Relaxed structures from a DFT study of the aqueous equilibrium [Hf(OH)2(H2O)6]²⁺ + C6H6O2 ⇌ [Hf(C6H5O2)(OH)(H2O)5]²⁺ + 2 H2O; ligand, in any protonation state: catecholate

They can include metastable forms and fragments. Learned potentials proposed many of the starting structures.

A dissolved species (6 C, 16 H, 1 Hf and 8 O atoms, charge +2, singlet), relaxed in B3LYP-D4 in a continuum of water:
31
pbc="F F F"
Hf 0.154 0.086 1.078
O 0.79 0.846 -0.725
C 0.227 0.38 -1.862
C 0.588 0.76 -3.154
C -0.088 0.188 -4.245
C -1.108 -0.747 -4.037
C -1.474 -1.131 -2.736
C -0.805 -0.564 -1.65
O -1.051 -0.837 -0.354
H 1.387 1.491 -3.302
H 0.188 0.478 -5.261
H -1.627 -1.188 -4.893
H -2.269 -1.861 -2.563
O 2.424 0.41 1.347
O 0.495 0.094 3.351
O -1.135 -1.538 2.128
O 0.441 2.295 1.681
O 1.272 -1.846 0.794
O -1.826 1.125 1.381
H 2.8 0.772 2.166
H 2.872 0.853 0.607
H 1.028 0.789 3.771
H 0.684 -0.731 3.828
H -1.664 -1.273 2.898
H -1.757 -1.932 1.492
H 1.341 2.654 1.616
H -0.137 2.942 1.242
H 2.102 -1.991 1.277
H 0.793 -2.691 0.772
H -2.612 0.615 1.123
H -2.032 1.552 2.231

A dissolved species (6 C, 16 H, 1 Hf and 8 O atoms, charge +2, singlet), relaxed in B3LYP-D4 in a continuum of water:
31
pbc="F F F"
Hf 1.373 0.257 0.993
O -1.299 -1.72 -0.518
C -1.714 -0.681 -1.33
C -2.783 -0.823 -2.213
C -3.173 0.247 -3.025
C -2.484 1.461 -2.948
C -1.413 1.603 -2.062
C -1.009 0.541 -1.238
O 0.013 0.693 -0.387
H -3.307 -1.783 -2.257
H -4.012 0.126 -3.714
H -2.779 2.303 -3.579
H -0.865 2.545 -1.989
O 1.435 -1.609 -0.297
O -0.392 -0.841 1.9
O 1.363 2.538 0.962
O 2.435 -1.266 2.339
O 3.205 0.53 0.272
O 1.375 1.061 3.097
H -1.846 -2.51 -0.661
H 0.529 -1.935 -0.499
H 1.958 -2.37 0.003
H -0.312 -1.437 2.663
H -0.914 -1.306 1.206
H 1.155 2.926 0.095
H 2.136 3.017 1.305
H 1.98 -2.089 2.583
H 3.338 -1.516 2.08
H 3.824 -0.173 0.028
H 1.416 0.436 3.84
H 0.769 1.776 3.354

A dissolved species (6 C, 18 H, 1 Hf and 9 O atoms, charge +2, singlet), relaxed in B3LYP-D4 in a continuum of water:
34
pbc="F F F"
Hf -0.95 -1.1 0.679
O 0.46 0.276 0.212
C 1.173 1.196 -0.44
C 2.051 2.047 0.253
C 2.803 3.014 -0.419
C 2.693 3.15 -1.806
C 1.825 2.313 -2.516
C 1.075 1.35 -1.843
O 0.199 0.511 -2.505
H 2.127 1.929 1.337
H 3.476 3.664 0.147
H 3.276 3.903 -2.34
H 1.72 2.4 -3.601
O -0.059 -1.921 -1.282
O -1.752 -2.264 2.558
O 0.493 -2.79 1.103
O -2.453 -2.342 0.12
O 0.093 -0.433 2.696
O -2.009 0.198 -0.919
O -2.273 0.443 1.669
H 0.207 0.68 -3.462
H -0.58 -2.588 -1.757
H 0.136 -1.199 -1.921
H -2.564 -2.727 2.29
H -1.953 -1.812 3.394
H 1.265 -2.878 0.52
H 0.793 -2.963 2.011
H -2.727 -2.448 -0.802
H 0.374 -1.069 3.374
H 0.878 0.091 2.465
H -2.805 -0.181 -1.325
H -1.402 0.437 -1.656
H -2.552 0.336 2.594
H -3.037 0.78 1.173

A dissolved species (6 C, 14 H, 1 Hf and 7 O atoms, charge +2, singlet), relaxed in B3LYP-D4 in a continuum of water:
28
pbc="F F F"
Hf -0.131 0.966 0.699
O 0.321 -1.034 0.773
C 0.38 -1.721 -0.392
C 0.671 -3.078 -0.515
C 0.678 -3.655 -1.797
C 0.397 -2.881 -2.928
C 0.106 -1.512 -2.806
C 0.101 -0.938 -1.535
O -0.151 0.363 -1.264
H 0.886 -3.673 0.376
H 0.904 -4.719 -1.906
H 0.403 -3.342 -3.92
H -0.114 -0.897 -3.682
O -0.398 2.845 2.005
O 0.286 2.788 -0.542
O 1.965 1.225 1.301
O -2.303 1.142 0.398
O -0.789 0.241 2.715
H -0.312 2.828 2.973
H -1.091 3.492 1.793
H 0.614 2.661 -1.449
H 0.681 3.603 -0.19
H 2.338 2.051 1.653
H 2.517 0.486 1.605
H -2.701 1.162 -0.489
H -2.902 1.601 1.011
H -0.94 -0.713 2.824
H -1.415 0.71 3.29

A dissolved species (6 C, 16 H, 1 Hf and 8 O atoms, charge +2, singlet), relaxed in B3LYP-D4 in a continuum of water:
31
pbc="F F F"
Hf -0.839 0.997 -0.03
O 0.591 -0.051 -1.086
C 1.062 -1.267 -0.763
C 2.029 -1.967 -1.492
C 2.444 -3.231 -1.049
C 1.907 -3.799 0.111
C 0.937 -3.106 0.853
C 0.537 -1.859 0.398
O -0.4 -1.046 1.005
H 2.446 -1.518 -2.396
H 3.199 -3.776 -1.621
H 2.238 -4.784 0.447
H 0.501 -3.526 1.762
O -1.949 0.895 1.98
O -1.808 3.032 0.3
O 0.763 2.6 -0.701
O 0.617 1.464 1.669
O -2.515 0.041 -0.571
O -1.404 1.769 -2.108
H -0.811 -1.41 1.807
H -2.918 0.951 1.935
H -1.669 1.478 2.706
H -1.783 3.446 1.179
H -1.735 3.747 -0.353
H 0.506 3.478 -1.026
H 1.403 2.247 -1.342
H 0.876 0.765 2.294
H 1.428 1.926 1.401
H -2.907 -0.641 -0.008
H -2.048 1.191 -2.551
H -0.7 1.952 -2.752

A dissolved species (6 C, 18 H, 1 Hf and 9 O atoms, charge +2, singlet), relaxed in B3LYP-D4 in a continuum of water:
34
pbc="F F F"
Hf -0.516 -1.098 -0.571
O 2.04 0.148 1.68
C 1.711 1.444 1.375
C 2.376 2.477 2.043
C 2.046 3.815 1.801
C 1.042 4.126 0.879
C 0.368 3.099 0.212
C 0.68 1.751 0.452
O 0 0.782 -0.181
H 3.161 2.212 2.755
H 2.578 4.609 2.331
H 0.778 5.167 0.678
H -0.426 3.322 -0.505
O -2.679 -1.178 0.179
O -1.914 0.145 -2.044
O -1.637 -2.479 -2.073
O 0.533 -0.763 -2.59
O -0.572 -0.99 1.757
O 1.451 -1.558 -0.252
O -0.613 -3.295 0.132
H -3.313 -1.77 -0.26
H -2.877 -1.205 1.129
H -1.487 0.95 -2.38
H -2.737 0.444 -1.621
H -1.95 -2.061 -2.892
H -1.219 -3.318 -2.326
H 0.118 -0.987 -3.439
H 1.426 -1.146 -2.597
H -0.785 -1.795 2.257
H 0.28 -0.663 2.114
H 1.767 -2.459 -0.101
H 1.923 -0.469 0.9
H -1.489 -3.688 0.279
H -0.06 -3.572 0.882

A dissolved species with 12 outer waters (6 C, 40 H, 1 Hf and 20 O atoms, charge +2, singlet), relaxed in B3LYP-D4 in a continuum of water:
67
pbc="F F F"
Hf 0.105 -0.092 -0.387
O 0.675 0.716 -2.25
C 0.025 0.338 -3.37
C 0.317 0.789 -4.657
C -0.448 0.313 -5.736
C -1.486 -0.599 -5.521
C -1.781 -1.053 -4.224
C -1.022 -0.583 -3.151
O -1.198 -0.933 -1.861
H 1.13 1.503 -4.811
H -0.227 0.662 -6.748
H -2.077 -0.964 -6.365
H -2.591 -1.764 -4.046
O 2.424 0.094 -0.291
O 0.692 -0.147 1.784
O -1.327 -1.453 0.751
O 0.634 2.05 0.154
O 1.014 -2.089 -0.61
O -1.757 1.159 -0.14
H 2.741 0.27 0.609
H 2.832 0.775 -0.882
H 0.671 0.631 2.394
H 0.712 -0.985 2.318
H -1.744 -1.125 1.598
H -2.01 -1.963 0.267
H 1.42 2.299 0.713
H -0.039 2.734 0.28
H 1.777 -2.329 -0.008
H 0.425 -2.89 -0.638
H -2.566 0.684 -0.386
H -1.908 1.538 0.783
O -2.485 -0.549 2.97
H -2.361 0.425 2.855
H -1.972 -0.782 3.758
O -0.539 -4.295 -0.532
H -0.297 -5.054 -1.085
H -1.428 -3.996 -0.839
O 2.699 2.91 1.613
H 3.382 2.245 1.789
H 3.06 3.468 0.873
O 0.943 -2.483 3.054
H 1.081 -2.549 4.01
H 0.31 -3.211 2.807
O 3.004 1.982 -2.153
H 3.58 1.759 -2.899
H 2.099 1.637 -2.385
O 0.609 2.103 3.306
H 0.787 2.078 4.258
H 1.347 2.604 2.9
O 3.549 4.189 -0.605
H 3.315 3.473 -1.244
H 3.01 4.951 -0.864
O -1.978 2.056 2.317
H -1.083 2.22 2.691
H -2.539 2.838 2.541
O -0.652 -4.491 2.228
H -1.585 -4.375 2.464
H -0.635 -4.469 1.242
O -2.766 -2.894 -1.111
H -3.684 -2.919 -1.417
H -2.308 -2.147 -1.588
O 2.873 -2.858 1.127
H 3.611 -2.237 1.225
H 2.315 -2.73 1.931
O -3.629 4.156 2.894
H -3.378 4.989 2.464
H -3.666 4.371 3.839

A dissolved species with 12 outer waters (6 C, 40 H, 1 Hf and 20 O atoms, charge +2, singlet), relaxed in B3LYP-D4 in a continuum of water:
67
pbc="F F F"
Hf -0.211 0.086 -0.083
O 0.259 1.155 -1.858
C -0.062 0.602 -3.051
C 0.249 1.162 -4.29
C -0.142 0.492 -5.461
C -0.836 -0.72 -5.386
C -1.152 -1.283 -4.138
C -0.765 -0.62 -2.973
O -1.027 -1.056 -1.72
H 0.791 2.11 -4.334
H 0.1 0.924 -6.435
H -1.136 -1.237 -6.301
H -1.697 -2.228 -4.066
O 1.994 0.62 0.146
O 0.129 -0.057 2.144
O -1.593 -1.453 0.866
O -0.228 2.233 0.736
O 1.048 -1.747 -0.161
O -2.27 0.993 -0.248
H 2.292 0.79 1.077
H 2.295 1.396 -0.383
H 0.901 0.441 2.51
H 0.165 -0.968 2.543
H -2.161 -1.138 1.632
H -2.178 -1.949 0.276
H 0.615 2.648 1.052
H -0.574 2.869 0.054
H 1.74 -1.907 0.543
H 0.609 -2.598 -0.385
H -2.966 0.404 -0.642
H -2.637 1.397 0.574
O 2.778 -2.2 1.824
H 2.052 -2.348 2.475
H 3.207 -1.378 2.111
O 0.401 -2.534 3.151
H 0.219 -2.735 4.081
H -0.02 -3.26 2.617
O -2.634 2.103 2.222
H -1.71 2.372 2.043
H -3.117 2.911 2.451
O -0.602 -4.521 1.579
H -1.491 -4.82 1.824
H -0.679 -4.234 0.642
O 2.391 2.817 -1.421
H 3.097 2.785 -2.083
H 1.611 2.366 -1.824
O 4.673 0.102 3.746
H 4.482 -0.726 4.216
H 5.325 -0.147 3.072
O 2.416 1.238 2.723
H 3.256 0.891 3.111
H 2.524 2.186 2.515
O -0.645 -3.675 -1.107
H -0.342 -4.228 -1.842
H -0.927 -2.812 -1.501
O -0.91 3.68 -1.435
H -1.862 3.696 -1.618
H -0.587 2.85 -1.846
O 2.07 3.602 1.284
H 2.342 3.537 0.344
H 1.917 4.544 1.452
O -3.789 -0.847 -1.494
H -4.209 -0.555 -2.318
H -2.888 -1.142 -1.753
O -3.005 -0.548 2.904
H -2.95 0.426 2.769
H -3.949 -0.76 2.848

A dissolved species with 12 outer waters (6 C, 40 H, 1 Hf and 20 O atoms, charge +2, singlet), relaxed in B3LYP-D4 in a continuum of water:
67
pbc="F F F"
Hf 0.186 0.63 -0.348
O 1.156 -0.846 -1.496
C 1.186 -2.149 -1.164
C 1.765 -3.149 -1.951
C 1.718 -4.482 -1.518
C 1.104 -4.82 -0.308
C 0.53 -3.821 0.496
C 0.58 -2.504 0.054
O 0.073 -1.426 0.738
H 2.236 -2.879 -2.899
H 2.167 -5.263 -2.137
H 1.071 -5.86 0.022
H 0.057 -4.061 1.45
O -0.586 0.985 1.777
O -0.513 2.786 -0.192
O 1.922 1.924 -1.132
O 1.969 0.488 1.035
O -1.78 0.054 -0.66
O -0.361 1.289 -2.462
H -0.713 -1.657 1.344
H -1.553 0.843 1.962
H -0.09 0.507 2.493
H -0.285 3.246 0.654
H -0.225 3.389 -0.917
H 1.68 2.759 -1.594
H 2.564 1.449 -1.711
H 1.806 0.034 1.895
H 2.38 1.367 1.278
H -2.13 -0.615 -0.055
H -1.038 0.721 -2.902
H 0.333 1.476 -3.15
O 1.444 1.689 -4.424
H 1.728 2.613 -4.499
H 2.213 1.216 -4.035
O 0.798 4.221 -2.119
H 0.5 4.26 -3.042
H 1.133 5.109 -1.914
O -2.94 -3.747 0.239
H -2.108 -3.945 -0.221
H -3.502 -3.34 -0.44
O -0.174 -2.668 4.081
H -0.553 -2.717 4.972
H -0.94 -2.538 3.476
O -3.887 1.649 -0.101
H -3.646 2.588 -0.107
H -3.08 1.174 -0.433
O 3.18 0.255 -2.855
H 4.036 -0.196 -2.817
H 2.512 -0.346 -2.433
O -2.006 -2.026 2.136
H -2.465 -2.634 1.503
H -2.553 -1.212 2.211
O 2.893 2.842 1.896
H 2.024 3.27 2.068
H 3.315 3.387 1.215
O -3.184 0.49 2.265
H -3.584 0.867 3.064
H -3.601 0.952 1.493
O 1.036 -0.326 3.474
H 0.648 -1.192 3.771
H 1.353 0.123 4.271
O -2.321 -0.479 -3.219
H -2.305 -0.412 -2.229
H -3.152 -0.061 -3.49
O 0.259 3.631 2.268
H -0.145 4.31 2.83
H -0.132 2.777 2.539

A dissolved species with 12 outer waters (6 C, 40 H, 1 Hf and 20 O atoms, charge +2, singlet), relaxed in B3LYP-D4 in a continuum of water:
67
pbc="F F F"
Hf -0.123 0.099 -0.719
O 1.307 -0.997 -1.83
C 1.706 -2.246 -1.526
C 2.669 -2.964 -2.241
C 3.015 -4.259 -1.825
C 2.406 -4.837 -0.707
C 1.434 -4.126 0.015
C 1.101 -2.845 -0.407
O 0.174 -2.029 0.185
H 3.14 -2.507 -3.114
H 3.769 -4.818 -2.385
H 2.681 -5.845 -0.39
H 0.945 -4.56 0.89
O -1.27 -0.06 1.21
O -1.218 2.017 -0.412
O 1.406 1.791 -1.254
O 1.394 0.27 0.934
O -1.813 -0.905 -1.367
O -0.612 0.848 -2.816
H -0.236 -2.387 1.036
H -2.246 -0.071 1.106
H -1.059 0.415 2.056
H -1.042 2.504 0.45
H -1.421 2.684 -1.11
H 1.091 2.602 -1.736
H 2.173 1.472 -1.786
H 1.306 -0.25 1.777
H 1.728 1.166 1.175
H -1.775 -1.861 -1.218
H -1.169 0.198 -3.27
H 0.053 1.202 -3.478
O 1.085 -1.036 3.27
H 0.461 -1.781 3.111
H 1.857 -1.414 3.716
O -0.576 3.226 1.864
H 0.393 3.275 1.721
H -0.677 2.529 2.55
O -1.938 3.917 -2.255
H -2.472 3.596 -3
H -2.435 4.663 -1.884
O 1.144 1.915 -4.515
H 1.115 2.781 -4.055
H 1.965 1.493 -4.18
O 3.09 0.591 -3.036
H 4.014 0.314 -2.955
H 2.534 -0.158 -2.698
O -2.914 -0.207 4.689
H -3.162 -0.857 3.989
H -3.694 0.359 4.797
O 0.751 3.98 -2.689
H -0.218 4.127 -2.579
H 1.185 4.82 -2.475
O -3.395 -2.054 2.677
H -4.068 -2.734 2.839
H -3.665 -1.595 1.847
O -0.809 -2.877 2.436
H -1.765 -2.632 2.543
H -0.75 -3.834 2.579
O -0.743 1.04 3.606
H -1.525 0.643 4.068
H -0.007 0.404 3.735
O -3.826 -0.586 0.381
H -3.23 -0.67 -0.413
H -4.459 0.121 0.186
O 2.119 2.891 1.207
H 2.991 3.241 1.446
H 2.11 2.805 0.232
